Relaxed structures from a DFT study of Cr on W's site in free-standing monolayer 2H-WSe2

They can include metastable forms and reference structures, such as a clean host or a free molecule. Learned potentials proposed many of the starting structures, and made any amorphous part.

A slab (CrSe162W80), relaxed in r2SCAN+rVV10:
243
Lattice="29.6926 0 0 -14.8463 25.7145 0 0 0 19" pbc="T T F"
Se 3.297 1.904 7.835
Se 6.597 1.904 7.837
Se 9.897 1.905 7.836
Se 13.197 1.905 7.836
Se 16.496 1.905 7.836
Se 19.795 1.905 7.836
Se 23.095 1.904 7.835
Se 26.396 1.904 7.834
Se -1.646 4.764 7.83
Se 1.646 4.764 7.831
Se 4.948 4.762 7.837
Se 8.248 4.762 7.836
Se 11.547 4.762 7.836
Se 14.846 4.762 7.836
Se 18.145 4.762 7.836
Se 21.445 4.762 7.836
Se 24.745 4.762 7.836
Se -3.299 7.619 7.836
Se 0 7.62 7.837
Se 3.299 7.618 7.836
Se 6.598 7.619 7.836
Se 9.898 7.619 7.836
Se 13.197 7.619 7.836
Se 16.496 7.619 7.836
Se 19.795 7.619 7.836
Se 23.094 7.619 7.836
Se -4.949 10.476 7.836
Se -1.65 10.476 7.836
Se 1.65 10.476 7.836
Se 4.949 10.476 7.836
Se 8.248 10.476 7.836
Se 11.547 10.476 7.836
Se 14.846 10.476 7.836
Se 18.145 10.476 7.836
Se 21.445 10.476 7.836
Se -6.598 13.334 7.836
Se -3.299 13.334 7.836
Se 0 13.334 7.836
Se 3.299 13.334 7.836
Se 6.598 13.334 7.836
Se 9.897 13.334 7.836
Se 13.197 13.334 7.836
Se 16.496 13.334 7.836
Se 19.795 13.334 7.836
Se -8.248 16.191 7.836
Se -4.949 16.191 7.836
Se -1.65 16.191 7.836
Se 1.65 16.191 7.836
Se 4.949 16.191 7.836
Se 8.248 16.191 7.836
Se 11.547 16.191 7.836
Se 14.846 16.191 7.836
Se 18.146 16.191 7.836
Se -9.898 19.048 7.836
Se -6.598 19.048 7.836
Se -3.299 19.048 7.836
Se 0 19.048 7.836
Se 3.299 19.048 7.836
Se 6.598 19.048 7.836
Se 9.898 19.048 7.836
Se 13.196 19.048 7.836
Se 16.496 19.049 7.836
Se -11.543 21.907 7.83
Se -8.247 21.905 7.837
Se -4.949 21.905 7.836
Se -1.65 21.905 7.836
Se 1.65 21.905 7.836
Se 4.949 21.905 7.836
Se 8.247 21.904 7.836
Se 11.544 21.907 7.829
Se 14.846 21.907 7.834
Se -9.898 24.758 7.83
Se -6.599 24.762 7.836
Se -3.299 24.762 7.836
Se 0 24.762 7.836
Se 3.299 24.762 7.836
Se 6.599 24.762 7.835
Se 9.897 24.758 7.828
Se 0 1.858 7.884
Se -13.237 24.785 7.885
Se 13.237 24.785 7.884
Cr -0.001 0 9.5
W 3.313 0 9.501
W 6.595 -0.002 9.501
W 9.898 0 9.501
W 13.197 0 9.501
W 16.496 0 9.501
W 19.795 0 9.501
W 23.097 -0.002 9.499
W 26.379 0 9.499
W -1.657 2.869 9.5
W 1.656 2.869 9.501
W 4.947 2.856 9.501
W 8.248 2.857 9.501
W 11.547 2.857 9.501
W 14.846 2.857 9.501
W 18.146 2.857 9.501
W 21.445 2.857 9.5
W 24.745 2.856 9.5
W -3.296 5.713 9.5
W 0 5.713 9.501
W 3.296 5.713 9.501
W 6.598 5.715 9.501
W 9.898 5.714 9.501
W 13.197 5.714 9.501
W 16.496 5.714 9.501
W 19.795 5.714 9.501
W 23.095 5.715 9.501
W -4.949 8.571 9.501
W -1.65 8.572 9.501
W 1.65 8.572 9.501
W 4.949 8.572 9.501
W 8.248 8.572 9.501
W 11.547 8.572 9.501
W 14.846 8.572 9.501
W 18.145 8.572 9.501
W 21.445 8.572 9.501
W -6.598 11.429 9.501
W -3.299 11.429 9.501
W 0 11.429 9.501
W 3.299 11.429 9.501
W 6.598 11.429 9.501
W 9.897 11.429 9.501
W 13.197 11.429 9.501
W 16.496 11.429 9.501
W 19.795 11.429 9.501
W -8.248 14.286 9.501
W -4.949 14.286 9.501
W -1.65 14.286 9.501
W 1.65 14.286 9.501
W 4.949 14.286 9.501
W 8.248 14.286 9.501
W 11.547 14.286 9.501
W 14.846 14.286 9.501
W 18.145 14.286 9.501
W -9.898 17.143 9.501
W -6.598 17.143 9.501
W -3.299 17.143 9.501
W 0 17.143 9.501
W 3.299 17.143 9.501
W 6.598 17.143 9.501
W 9.898 17.143 9.501
W 13.196 17.143 9.501
W 16.496 17.143 9.501
W -11.547 20.004 9.501
W -8.248 20 9.501
W -4.949 20 9.501
W -1.65 20 9.501
W 1.65 20 9.501
W 4.949 20 9.501
W 8.248 20 9.5
W 11.547 20.004 9.5
W 14.846 20.002 9.501
W -13.19 22.845 9.5
W 13.19 22.845 9.5
W -9.898 22.858 9.501
W -6.598 22.858 9.501
W -3.299 22.857 9.501
W 0 22.857 9.501
W 3.299 22.857 9.501
W 6.598 22.857 9.5
W 9.898 22.858 9.499
Se -0.001 1.858 11.116
Se -13.238 24.785 11.116
Se 13.237 24.786 11.115
Se 3.297 1.903 11.167
Se 6.598 1.904 11.165
Se 9.897 1.905 11.165
Se 13.197 1.905 11.165
Se 16.496 1.905 11.165
Se 19.795 1.905 11.166
Se 23.095 1.904 11.164
Se 26.396 1.903 11.165
Se -1.646 4.764 11.171
Se 1.646 4.764 11.172
Se 4.948 4.762 11.166
Se 8.248 4.762 11.166
Se 11.547 4.762 11.165
Se 14.846 4.762 11.165
Se 18.145 4.762 11.165
Se 21.445 4.762 11.165
Se 24.745 4.761 11.165
Se -3.299 7.618 11.165
Se 0 7.62 11.165
Se 3.299 7.619 11.166
Se 6.598 7.619 11.165
Se 9.898 7.619 11.165
Se 13.197 7.619 11.165
Se 16.496 7.619 11.165
Se 19.795 7.619 11.165
Se 23.094 7.619 11.166
Se -4.949 10.476 11.165
Se -1.65 10.476 11.166
Se 1.65 10.476 11.165
Se 4.949 10.476 11.165
Se 8.248 10.476 11.165
Se 11.547 10.476 11.165
Se 14.846 10.476 11.165
Se 18.145 10.476 11.165
Se 21.445 10.476 11.165
Se -6.598 13.334 11.165
Se -3.299 13.334 11.165
Se 0 13.334 11.165
Se 3.299 13.334 11.165
Se 6.598 13.334 11.165
Se 9.897 13.334 11.165
Se 13.197 13.334 11.165
Se 16.496 13.334 11.165
Se 19.795 13.334 11.165
Se -8.248 16.191 11.165
Se -4.949 16.191 11.165
Se -1.65 16.191 11.165
Se 1.65 16.191 11.165
Se 4.949 16.191 11.165
Se 8.248 16.191 11.165
Se 11.547 16.191 11.166
Se 14.846 16.191 11.166
Se 18.146 16.191 11.165
Se -9.898 19.048 11.166
Se -6.598 19.048 11.165
Se -3.299 19.048 11.165
Se 0 19.048 11.165
Se 3.299 19.048 11.165
Se 6.598 19.048 11.166
Se 9.898 19.048 11.165
Se 13.196 19.049 11.165
Se 16.496 19.049 11.165
Se -11.544 21.907 11.171
Se -8.247 21.905 11.165
Se -4.949 21.905 11.165
Se -1.65 21.905 11.165
Se 1.65 21.905 11.165
Se 4.949 21.905 11.165
Se 8.247 21.905 11.164
Se 11.543 21.907 11.17
Se 14.846 21.908 11.166
Se -9.898 24.758 11.172
Se -6.599 24.762 11.165
Se -3.299 24.762 11.165
Se 0 24.762 11.165
Se 3.299 24.762 11.165
Se 6.599 24.762 11.165
Se 9.898 24.758 11.17

A slab (CrSe72W35, charge -1, net moment 1 μB), relaxed in rev-vdW-DF2:
108
Lattice="19.8263 0 0 -9.9132 17.1701 0 0 0 19" pbc="T T F"
Se 0 1.902 7.847
Se 3.29 1.906 7.82
Se 6.599 1.904 7.824
Se 9.913 1.904 7.82
Se 13.226 1.904 7.823
Se 16.536 1.906 7.819
Se -1.649 4.784 7.815
Se 1.649 4.784 7.815
Se 4.95 4.768 7.822
Se 8.258 4.764 7.822
Se 11.568 4.764 7.822
Se 14.877 4.768 7.821
Se -3.303 7.638 7.82
Se 0 7.641 7.82
Se 3.303 7.637 7.819
Se 6.605 7.627 7.821
Se 9.913 7.626 7.821
Se 13.222 7.627 7.821
Se -4.958 10.496 7.821
Se -1.652 10.499 7.82
Se 1.652 10.499 7.82
Se 4.958 10.495 7.82
Se 8.256 10.483 7.822
Se 11.57 10.483 7.822
Se 9.913 13.321 7.806
Se -6.61 13.357 7.804
Se -3.31 13.358 7.823
Se 0 13.359 7.819
Se 3.309 13.358 7.823
Se 6.61 13.356 7.804
Se -4.98 16.214 7.817
Se -1.659 16.217 7.823
Se 1.659 16.217 7.822
Se 4.979 16.214 7.816
Se -8.347 16.237 7.895
Se 8.346 16.237 7.892
W 3.296 0.003 9.5
W 9.913 -0.001 9.501
W 16.53 0.004 9.499
Cr 0 0.127 9.499
W -1.65 2.886 9.5
W 1.65 2.886 9.501
W 4.944 2.861 9.501
W 8.259 2.855 9.501
W 11.567 2.856 9.501
W 14.882 2.861 9.5
W -3.3 5.732 9.501
W 0 5.736 9.501
W 3.3 5.732 9.501
W 6.604 5.719 9.501
W 9.913 5.718 9.501
W 13.222 5.719 9.501
W -4.955 8.586 9.501
W -1.652 8.592 9.501
W 1.652 8.592 9.501
W 4.955 8.586 9.501
W 8.258 8.575 9.501
W 11.569 8.575 9.501
W -3.305 11.448 9.501
W 3.305 11.448 9.5
W 9.913 11.432 9.5
W -6.605 11.457 9.501
W 0 11.453 9.501
W 6.605 11.457 9.5
W 8.273 14.24 9.499
W 11.553 14.24 9.5
W -4.97 14.309 9.501
W -1.653 14.309 9.501
W 1.653 14.309 9.5
W 4.97 14.309 9.5
W -3.319 17.163 9.501
W 3.319 17.163 9.5
Se -8.347 16.237 11.105
Se 8.347 16.237 11.106
Se 0 1.901 11.154
Se 3.29 1.905 11.182
Se 6.599 1.904 11.178
Se 9.913 1.903 11.181
Se 13.227 1.903 11.177
Se 16.536 1.905 11.181
Se -1.649 4.783 11.186
Se 1.649 4.783 11.186
Se 4.95 4.768 11.18
Se 8.258 4.764 11.18
Se 11.568 4.764 11.18
Se 14.877 4.768 11.18
Se -3.303 7.638 11.182
Se 0 7.641 11.182
Se 3.303 7.638 11.182
Se 6.605 7.627 11.181
Se 9.913 7.626 11.181
Se 13.221 7.627 11.181
Se -4.959 10.496 11.181
Se -1.652 10.499 11.182
Se 1.653 10.499 11.181
Se 4.959 10.496 11.18
Se 8.256 10.484 11.178
Se 11.57 10.484 11.179
Se 9.913 13.322 11.193
Se -6.611 13.357 11.196
Se -3.31 13.358 11.178
Se 0 13.359 11.182
Se 3.31 13.358 11.177
Se 6.611 13.357 11.195
Se -4.98 16.214 11.184
Se -1.659 16.217 11.179
Se 1.659 16.217 11.179
Se 4.98 16.214 11.183

A slab (CrSe162W80, charge -1, net moment 1 μB), relaxed in r2SCAN+rVV10:
243
Lattice="29.6926 0 0 -14.8463 25.7145 0 0 0 19" pbc="T T F"
Se 3.28 1.902 7.841
Se 6.584 1.901 7.84
Se 9.889 1.903 7.837
Se 13.194 1.902 7.837
Se 16.499 1.902 7.837
Se 19.803 1.901 7.837
Se 23.108 1.901 7.839
Se 26.413 1.902 7.84
Se -1.648 4.792 7.83
Se 1.648 4.791 7.83
Se 4.941 4.764 7.836
Se 8.241 4.759 7.837
Se 11.543 4.758 7.837
Se 14.846 4.758 7.837
Se 18.149 4.758 7.837
Se 21.452 4.759 7.837
Se 24.752 4.764 7.836
Se -3.299 7.633 7.836
Se 0 7.64 7.835
Se 3.299 7.633 7.835
Se 6.595 7.62 7.837
Se 9.894 7.616 7.837
Se 13.195 7.614 7.837
Se 16.497 7.614 7.837
Se 19.798 7.616 7.837
Se 23.098 7.62 7.837
Se -4.948 10.483 7.836
Se -1.65 10.489 7.835
Se 1.649 10.489 7.835
Se 4.948 10.483 7.836
Se 8.246 10.475 7.836
Se 11.545 10.471 7.837
Se 14.846 10.47 7.836
Se 18.147 10.471 7.837
Se 21.447 10.475 7.836
Se -6.597 13.336 7.836
Se -3.299 13.341 7.836
Se 0 13.343 7.835
Se 3.299 13.341 7.836
Se 6.597 13.336 7.836
Se 9.895 13.329 7.836
Se 13.196 13.327 7.837
Se 16.497 13.327 7.837
Se 19.798 13.329 7.836
Se -8.246 16.189 7.836
Se -4.948 16.194 7.836
Se -1.65 16.197 7.836
Se 1.65 16.197 7.836
Se 4.948 16.194 7.836
Se 8.246 16.189 7.836
Se 11.543 16.182 7.836
Se 14.846 16.181 7.836
Se 18.149 16.182 7.836
Se -9.899 19.044 7.836
Se -6.6 19.048 7.836
Se 6.6 19.048 7.836
Se 9.898 19.044 7.835
Se 13.19 19.031 7.837
Se 16.502 19.031 7.838
Se -3.3 19.051 7.836
Se 0 19.052 7.836
Se 3.3 19.051 7.836
Se -11.55 21.9 7.821
Se -8.256 21.903 7.84
Se -4.953 21.905 7.836
Se -1.651 21.907 7.836
Se 1.651 21.907 7.836
Se 4.953 21.906 7.836
Se 8.256 21.903 7.839
Se 11.55 21.899 7.82
Se 14.846 21.859 7.821
Se -9.92 24.756 7.831
Se -6.611 24.761 7.837
Se -3.305 24.762 7.837
Se 0 24.762 7.837
Se 3.305 24.762 7.837
Se 6.611 24.761 7.837
Se 9.92 24.756 7.83
Se 0 1.933 7.852
Se -13.28 24.775 7.908
Se 13.28 24.775 7.906
W 9.889 -0.002 9.501
W 13.194 -0.002 9.501
W 16.498 -0.002 9.501
W 19.804 -0.002 9.501
Cr 0 0.15 9.499
W -1.643 2.899 9.5
W 1.643 2.899 9.501
W 4.935 2.86 9.501
W 8.24 2.854 9.501
W 11.542 2.853 9.501
W 14.846 2.853 9.501
W 18.15 2.853 9.501
W 21.453 2.854 9.501
W 24.758 2.86 9.5
W -3.298 5.731 9.501
W 0 5.74 9.501
W 3.298 5.731 9.501
W 6.592 5.715 9.501
W 9.893 5.712 9.501
W 13.195 5.709 9.501
W 16.497 5.709 9.501
W 19.8 5.71 9.501
W 23.1 5.715 9.501
W -4.948 8.58 9.501
W -1.65 8.588 9.501
W 1.65 8.588 9.501
W 4.948 8.58 9.501
W 8.245 8.571 9.501
W 11.545 8.567 9.501
W 14.846 8.566 9.501
W 18.148 8.567 9.501
W 21.447 8.571 9.501
W -6.597 11.432 9.501
W -3.299 11.438 9.501
W 0 11.44 9.501
W 3.299 11.438 9.501
W 6.597 11.432 9.501
W 9.896 11.425 9.501
W 13.196 11.422 9.501
W 16.497 11.422 9.501
W 19.797 11.425 9.501
W -8.246 14.284 9.501
W -4.948 14.29 9.501
W -1.649 14.293 9.501
W 1.649 14.293 9.501
W 4.948 14.29 9.501
W 8.246 14.284 9.501
W 11.544 14.278 9.501
W 14.846 14.278 9.501
W 18.148 14.278 9.501
W -9.895 17.138 9.501
W -6.597 17.143 9.501
W -3.299 17.146 9.501
W 0 17.148 9.501
W 3.299 17.146 9.501
W 6.597 17.143 9.501
W 9.895 17.138 9.501
W 13.193 17.128 9.501
W 16.499 17.128 9.501
W -11.541 20.002 9.501
W -8.25 19.995 9.501
W -4.95 20.001 9.501
W -1.65 20.002 9.501
W 1.65 20.002 9.501
W 4.95 20.001 9.501
W 8.25 19.995 9.5
W 11.541 20.002 9.5
W 14.846 19.976 9.5
W 13.214 22.775 9.499
W 16.478 22.774 9.5
W -9.913 22.855 9.501
W -6.603 22.856 9.501
W -3.303 22.856 9.501
W 0 22.858 9.501
W 3.303 22.856 9.501
W 6.603 22.856 9.501
W 9.913 22.855 9.5
W -11.552 25.708 9.5
W -8.266 25.707 9.501
W 8.266 25.707 9.5
W 11.551 25.708 9.499
Se 0 1.932 11.149
Se -13.281 24.775 11.091
Se 13.28 24.775 11.092
Se 3.28 1.902 11.161
Se 6.584 1.901 11.162
Se 9.889 1.903 11.165
Se 13.194 1.902 11.165
Se 16.499 1.902 11.165
Se 19.803 1.901 11.165
Se 23.109 1.901 11.162
Se 26.413 1.902 11.16
Se -1.648 4.791 11.171
Se 1.648 4.791 11.171
Se 4.941 4.764 11.166
Se 8.241 4.759 11.165
Se 11.543 4.758 11.165
Se 14.846 4.758 11.165
Se 18.149 4.758 11.165
Se 21.452 4.759 11.164
Se 24.752 4.764 11.165
Se -3.299 7.633 11.166
Se 0 7.64 11.167
Se 3.299 7.633 11.166
Se 6.595 7.62 11.165
Se 9.894 7.616 11.165
Se 13.195 7.614 11.165
Se 16.497 7.614 11.165
Se 19.798 7.616 11.165
Se 23.098 7.62 11.165
Se -4.948 10.483 11.166
Se -1.65 10.489 11.166
Se 1.65 10.489 11.166
Se 4.948 10.483 11.166
Se 8.246 10.475 11.165
Se 11.545 10.471 11.165
Se 14.846 10.47 11.165
Se 18.147 10.471 11.165
Se 21.447 10.475 11.165
Se -6.597 13.336 11.166
Se -3.299 13.341 11.166
Se 0 13.343 11.166
Se 3.299 13.341 11.166
Se 6.597 13.336 11.166
Se 9.895 13.329 11.166
Se 13.196 13.327 11.165
Se 16.497 13.327 11.165
Se 19.798 13.329 11.166
Se -8.246 16.189 11.166
Se -4.948 16.194 11.166
Se -1.65 16.197 11.166
Se 1.65 16.197 11.166
Se 4.948 16.194 11.166
Se 8.246 16.189 11.166
Se 11.543 16.182 11.166
Se 14.846 16.181 11.165
Se 18.149 16.182 11.166
Se -9.899 19.044 11.166
Se -6.6 19.048 11.166
Se 6.6 19.048 11.166
Se 9.899 19.044 11.165
Se 13.19 19.032 11.163
Se 16.502 19.032 11.163
Se -3.3 19.051 11.165
Se 0 19.052 11.166
Se 3.3 19.051 11.165
Se -11.551 21.9 11.18
Se -8.256 21.904 11.161
Se -4.953 21.905 11.165
Se -1.651 21.907 11.165
Se 1.651 21.907 11.165
Se 4.953 21.906 11.166
Se 8.257 21.904 11.161
Se 11.551 21.9 11.179
Se 14.846 21.859 11.179
Se -9.92 24.756 11.171
Se -6.611 24.761 11.164
Se -3.305 24.762 11.164
Se 0 24.762 11.165
Se 3.305 24.762 11.164
Se 6.611 24.761 11.164
Se 9.92 24.756 11.169

A slab (CrSe72W35, charge -2, net moment 2 μB), relaxed in rev-vdW-DF2:
108
Lattice="19.8263 0 0 -9.9132 17.1701 0 0 0 19" pbc="T T F"
Se 3.288 1.899 7.825
Se 6.6 1.901 7.825
Se 9.91 1.904 7.821
Se 13.216 1.905 7.823
Se 16.513 1.916 7.815
Se -1.648 4.78 7.806
Se 1.643 4.776 7.813
Se 4.946 4.766 7.825
Se 8.256 4.767 7.824
Se 11.565 4.767 7.822
Se 14.869 4.773 7.821
Se -3.302 7.632 7.821
Se 0 7.638 7.821
Se 3.301 7.635 7.821
Se 6.603 7.631 7.821
Se 9.911 7.632 7.822
Se 13.219 7.632 7.821
Se -4.955 10.494 7.822
Se -1.648 10.495 7.82
Se 1.653 10.495 7.818
Se 4.958 10.499 7.822
Se 8.258 10.493 7.823
Se 11.568 10.491 7.821
Se 9.915 13.344 7.816
Se -6.597 13.352 7.806
Se -3.299 13.351 7.821
Se 0.003 13.354 7.817
Se 3.309 13.357 7.825
Se 6.608 13.364 7.801
Se -4.956 16.205 7.814
Se -1.651 16.212 7.821
Se 1.658 16.215 7.822
Se 4.965 16.211 7.801
Se -0.012 1.894 7.858
Se -8.276 16.211 7.855
Se 8.349 16.267 7.917
W 16.471 0.025 9.5
Cr 0.115 0.061 9.5
W 1.65 2.887 9.501
W 4.945 2.855 9.501
W 8.257 2.856 9.501
W 11.56 2.858 9.5
W 14.868 2.865 9.5
W 18.127 2.901 9.5
W -3.293 5.726 9.501
W -0.003 5.73 9.501
W 3.292 5.729 9.501
W 6.602 5.723 9.501
W 9.912 5.723 9.501
W 13.215 5.726 9.5
W -4.955 8.586 9.501
W -1.651 8.59 9.501
W 1.651 8.592 9.501
W 4.954 8.588 9.501
W 8.255 8.583 9.501
W 11.567 8.582 9.5
W -3.3 11.445 9.501
W 0.005 11.45 9.501
W 3.302 11.446 9.5
W 9.915 11.444 9.5
W -6.601 11.455 9.501
W 6.603 11.466 9.5
W 11.577 14.25 9.5
W -4.952 14.302 9.501
W -1.647 14.304 9.501
W 1.651 14.306 9.5
W 4.968 14.315 9.5
W 8.256 14.253 9.5
W -6.588 17.156 9.501
W -3.306 17.157 9.501
W 0.001 17.167 9.5
W 3.318 17.156 9.5
Se -0.013 1.893 11.143
Se -8.276 16.211 11.146
Se 8.348 16.267 11.083
Se 3.288 1.898 11.177
Se 6.6 1.901 11.177
Se 9.91 1.903 11.18
Se 13.216 1.905 11.177
Se 16.513 1.916 11.185
Se -1.649 4.78 11.195
Se 1.643 4.776 11.189
Se 4.946 4.766 11.177
Se 8.256 4.767 11.177
Se 11.565 4.767 11.179
Se 14.869 4.773 11.18
Se -3.303 7.632 11.18
Se 0 7.638 11.181
Se 3.302 7.635 11.181
Se 6.604 7.631 11.18
Se 9.911 7.633 11.179
Se 13.219 7.632 11.18
Se -4.955 10.494 11.18
Se -1.648 10.495 11.181
Se 1.654 10.496 11.184
Se 4.958 10.499 11.179
Se 8.257 10.494 11.177
Se 11.568 10.491 11.18
Se 9.915 13.344 11.185
Se -6.598 13.352 11.195
Se -3.299 13.351 11.181
Se 0.003 13.355 11.184
Se 3.309 13.358 11.175
Se 6.608 13.364 11.199
Se -4.956 16.205 11.188
Se -1.65 16.212 11.18
Se 1.658 16.215 11.179
Se 4.965 16.211 11.199

A slab (CrSe162W80, charge -2, net moment 2 μB), relaxed in r2SCAN+rVV10:
243
Lattice="29.6926 0 0 -14.8463 25.7145 0 0 0 19" pbc="T T F"
Se 3.28 1.894 7.845
Se 6.589 1.897 7.84
Se 9.893 1.9 7.837
Se 13.194 1.902 7.837
Se 16.495 1.902 7.837
Se 19.794 1.902 7.837
Se 23.091 1.901 7.84
Se 26.381 1.917 7.831
Se -1.65 4.784 7.822
Se 1.641 4.778 7.828
Se 4.937 4.758 7.84
Se 8.24 4.757 7.838
Se 11.542 4.759 7.837
Se 14.844 4.76 7.837
Se 18.145 4.76 7.837
Se 21.445 4.762 7.837
Se 24.743 4.77 7.838
Se -3.301 7.629 7.836
Se -0.003 7.633 7.838
Se 3.295 7.626 7.836
Se 6.592 7.617 7.837
Se 9.892 7.616 7.837
Se 13.193 7.617 7.837
Se 16.494 7.618 7.837
Se 19.795 7.619 7.837
Se 23.094 7.624 7.836
Se -4.948 10.483 7.835
Se -1.651 10.486 7.835
Se 1.648 10.485 7.835
Se 4.946 10.48 7.836
Se 8.244 10.476 7.837
Se 11.544 10.475 7.837
Se 14.844 10.476 7.837
Se 18.145 10.476 7.837
Se 21.445 10.478 7.836
Se -6.596 13.335 7.836
Se -3.297 13.338 7.835
Se 0.001 13.339 7.836
Se 3.299 13.338 7.836
Se 6.597 13.336 7.836
Se 9.895 13.334 7.837
Se 13.195 13.334 7.837
Se 16.496 13.333 7.837
Se 19.797 13.333 7.836
Se -8.241 16.188 7.835
Se -4.944 16.19 7.835
Se -1.646 16.192 7.835
Se 1.651 16.193 7.835
Se 4.948 16.192 7.836
Se 8.246 16.193 7.836
Se 11.544 16.192 7.837
Se 14.846 16.192 7.837
Se 18.15 16.189 7.837
Se -9.889 19.041 7.836
Se -6.589 19.043 7.835
Se -3.294 19.046 7.836
Se 0.003 19.047 7.835
Se 3.3 19.048 7.836
Se 6.597 19.048 7.835
Se 13.192 19.048 7.84
Se 16.503 19.043 7.838
Se 9.897 19.051 7.837
Se -11.528 21.893 7.822
Se -8.238 21.895 7.838
Se -4.942 21.899 7.835
Se -1.646 21.902 7.836
Se 1.651 21.903 7.836
Se 4.949 21.903 7.835
Se 8.251 21.907 7.842
Se 11.544 21.911 7.817
Se 14.85 21.889 7.832
Se -9.888 24.746 7.828
Se -6.594 24.755 7.836
Se -3.297 24.758 7.836
Se 0.001 24.759 7.836
Se 3.3 24.759 7.836
Se 6.601 24.76 7.836
Se 9.902 24.757 7.817
Se -0.015 1.907 7.873
Se -13.199 24.746 7.87
Se 13.279 24.81 7.931
W 26.336 0.029 9.5
Cr 0.121 0.065 9.5
W 1.647 2.897 9.501
W 4.938 2.851 9.501
W 8.243 2.852 9.501
W 11.544 2.853 9.501
W 14.844 2.854 9.501
W 18.143 2.854 9.501
W 21.44 2.857 9.5
W 24.74 2.863 9.5
W 27.986 2.91 9.5
W -3.291 5.729 9.501
W -0.004 5.729 9.501
W 3.288 5.725 9.501
W 6.592 5.713 9.501
W 9.892 5.711 9.501
W 13.193 5.712 9.501
W 16.494 5.713 9.501
W 19.795 5.714 9.501
W 23.091 5.721 9.5
W -4.951 8.582 9.501
W -1.653 8.587 9.501
W 1.649 8.585 9.501
W 4.945 8.577 9.501
W 8.243 8.571 9.501
W 11.543 8.57 9.501
W 14.844 8.57 9.501
W 18.144 8.571 9.501
W 21.444 8.575 9.501
W -6.597 11.433 9.501
W -3.299 11.437 9.501
W -0.001 11.437 9.501
W 3.297 11.436 9.501
W 6.595 11.431 9.501
W 9.894 11.428 9.501
W 13.194 11.428 9.501
W 16.495 11.428 9.501
W 19.796 11.429 9.501
W -8.244 14.285 9.501
W -4.945 14.288 9.501
W -1.648 14.29 9.501
W 1.65 14.291 9.501
W 4.947 14.289 9.501
W 8.245 14.287 9.501
W 11.543 14.286 9.501
W 14.846 14.286 9.501
W 18.148 14.284 9.501
W -9.888 17.137 9.501
W -6.591 17.139 9.501
W -3.294 17.142 9.501
W 0.002 17.144 9.501
W 3.298 17.144 9.501
W 6.595 17.144 9.501
W 9.894 17.144 9.501
W 13.194 17.139 9.501
W 16.501 17.137 9.5
W -11.531 19.999 9.501
W -8.237 19.989 9.501
W -4.941 19.996 9.501
W -1.645 19.998 9.501
W 1.65 19.999 9.501
W 4.947 19.999 9.501
W 8.244 19.996 9.5
W 11.536 20.015 9.5
W 14.849 19.994 9.5
W -9.887 22.846 9.501
W -6.587 22.85 9.501
W 13.191 22.794 9.5
W 16.514 22.783 9.5
W -3.294 22.852 9.501
W 0.002 22.855 9.501
W 3.298 22.854 9.501
W 6.593 22.856 9.5
W 9.907 22.863 9.5
W -11.514 25.692 9.501
W -8.244 25.7 9.501
W -4.946 25.709 9.5
W -1.649 25.711 9.501
W 1.649 25.711 9.501
W 4.947 25.711 9.501
W 8.256 25.698 9.5
Se -0.016 1.906 11.128
Se -13.2 24.746 11.131
Se 13.279 24.81 11.069
Se 3.28 1.894 11.157
Se 6.59 1.897 11.162
Se 9.893 1.9 11.164
Se 13.194 1.902 11.164
Se 16.495 1.902 11.165
Se 19.794 1.902 11.164
Se 23.091 1.901 11.16
Se 26.381 1.917 11.169
Se -1.651 4.784 11.179
Se 1.641 4.778 11.174
Se 4.937 4.758 11.162
Se 8.24 4.757 11.164
Se 11.542 4.759 11.164
Se 14.844 4.76 11.164
Se 18.145 4.76 11.164
Se 21.446 4.762 11.164
Se 24.743 4.77 11.162
Se -3.301 7.629 11.165
Se -0.003 7.633 11.164
Se 3.295 7.626 11.166
Se 6.592 7.618 11.164
Se 9.892 7.616 11.164
Se 13.193 7.617 11.164
Se 16.494 7.618 11.164
Se 19.795 7.619 11.164
Se 23.094 7.624 11.165
Se -4.948 10.483 11.166
Se -1.651 10.486 11.166
Se 1.648 10.485 11.166
Se 4.946 10.48 11.165
Se 8.244 10.476 11.164
Se 11.544 10.475 11.164
Se 14.844 10.476 11.164
Se 18.145 10.476 11.164
Se 21.445 10.478 11.165
Se -6.596 13.335 11.165
Se -3.297 13.338 11.166
Se 0.001 13.339 11.166
Se 3.299 13.338 11.165
Se 6.597 13.336 11.165
Se 9.895 13.334 11.165
Se 13.195 13.334 11.164
Se 16.496 13.333 11.164
Se 19.797 13.333 11.165
Se -8.241 16.188 11.166
Se -4.944 16.19 11.166
Se -1.646 16.192 11.166
Se 1.651 16.193 11.166
Se 4.948 16.192 11.165
Se 8.246 16.193 11.165
Se 11.544 16.192 11.164
Se 14.846 16.192 11.164
Se 18.15 16.188 11.164
Se -9.89 19.041 11.165
Se -6.589 19.043 11.166
Se -3.294 19.046 11.166
Se 0.003 19.047 11.166
Se 3.3 19.048 11.165
Se 6.597 19.048 11.166
Se 13.192 19.048 11.16
Se 16.502 19.043 11.163
Se 9.897 19.051 11.164
Se -11.528 21.893 11.179
Se -8.237 21.895 11.164
Se -4.942 21.9 11.166
Se -1.646 21.902 11.165
Se 1.651 21.903 11.165
Se 4.949 21.903 11.166
Se 8.251 21.907 11.158
Se 11.544 21.912 11.183
Se 14.85 21.889 11.169
Se -9.888 24.746 11.174
Se -6.594 24.755 11.165
Se -3.297 24.758 11.165
Se 0.001 24.759 11.165
Se 3.3 24.759 11.165
Se 6.601 24.76 11.164
Se 9.902 24.757 11.183
